Relaxed structures: F-43m GaN(110) on Cmc21 Sr2Nb2O7(010)

3 cells of GaN(110) on 2 of Sr2Nb2O7(010), with [1-1-2] along [001]; the film is strained by +3.7% and +1.7% in the plane and −1.3% along its normal. The learned potential PET-MAD placed the film on the substrate, for up to three pairs of terminations. DFT then relaxed up to 6 Å on each side of the interface, with the rest of the substrate held and the rest of the film rigid, and the same atoms of each slab alone.

The strained slab of F-43m GaN(110) alone (36 Ga and 36 N atoms), relaxed in r2SCAN+rVV10:
72
Lattice="0 5.7132 0 -7.9218 0 0 0 0 30.24" pbc="T T F"
N -3.116 0.092 6.524
N -5.756 1.996 6.524
N -0.475 3.901 6.524
Ga -4.943 0.339 6.734
Ga -7.583 2.244 6.734
Ga -2.302 4.148 6.734
Ga -2.42 1.115 8.017
Ga -5.061 3.019 8.017
Ga -7.701 4.923 8.017
N -0.462 1.066 8.052
N -3.103 2.97 8.052
N -5.743 4.875 8.052
N -3.091 0.132 9.634
N -5.732 2.037 9.634
N -0.45 3.941 9.634
Ga -5.067 0.154 9.653
Ga -7.708 2.058 9.653
Ga -2.427 3.963 9.653
Ga -2.432 1.1 11.193
N -0.456 1.077 11.201
Ga -5.073 3.005 11.194
N -3.097 2.982 11.201
Ga -7.713 4.909 11.194
N -5.737 4.886 11.201
Ga -5.071 0.15 12.763
N -3.095 0.13 12.763
N -5.736 2.034 12.763
Ga -7.712 2.054 12.763
N -0.454 3.939 12.763
Ga -2.431 3.959 12.763
Ga -2.431 1.102 14.333
N -0.454 1.082 14.333
Ga -5.071 3.006 14.333
N -3.095 2.987 14.333
Ga -7.712 4.911 14.333
N -5.736 4.891 14.333
Ga -5.071 0.15 15.903
N -3.095 0.13 15.902
N -5.736 2.034 15.902
Ga -7.712 2.054 15.903
N -0.454 3.939 15.902
Ga -2.431 3.959 15.903
Ga -2.431 1.102 17.472
N -0.454 1.082 17.472
Ga -5.071 3.006 17.472
N -3.095 2.987 17.472
Ga -7.712 4.911 17.472
N -5.736 4.891 17.472
Ga -5.071 0.15 19.042
N -3.095 0.13 19.042
N -5.736 2.034 19.042
Ga -7.712 2.054 19.042
N -0.454 3.939 19.042
Ga -2.431 3.959 19.042
Ga -2.424 1.11 20.583
N -0.447 1.09 20.61
Ga -5.064 3.014 20.583
N -3.088 2.994 20.61
Ga -7.705 4.919 20.583
N -5.728 4.899 20.61
N -3.099 0.118 22.187
Ga -5.057 0.166 22.224
N -5.74 2.023 22.187
Ga -7.698 2.07 22.224
N -0.459 3.927 22.187
Ga -2.417 3.974 22.224
Ga -2.3 1.292 23.501
Ga -4.941 3.197 23.501
Ga -7.581 5.101 23.501
N -0.475 1.044 23.714
N -3.115 2.948 23.714
N -5.756 4.852 23.714
